Relaxed structures from a DFT study of gaseous IrOI; name: iodooxoiridium

They can include metastable forms and fragments. An ion may have rearranged or come apart. Learned potentials proposed many of the starting structures.

The neutral form of IrOI (1 I, 1 Ir and 1 O atoms, singlet), relaxed in ωB97X-D3(BJ):
3
pbc="F F F"
Ir -0.375 0.366 -0.127
O -0.682 0.901 1.416
I 1.057 -1.266 -1.29

The cation of IrOI (1 I, 1 Ir and 1 O atoms, charge +1, doublet), relaxed in ωB97X-D3(BJ):
3
pbc="F F F"
Ir 0.664 -0.052 0.098
O 0.368 1.21 1.114
I -1.031 -1.157 -1.212

The anion of IrOI (1 I, 1 Ir and 1 O atoms, charge -1, doublet), relaxed in ωB97X-D3(BJ):
3
pbc="F F F"
Ir -0.335 0.348 -0.121
O -0.831 1.04 1.362
I 1.166 -1.387 -1.242
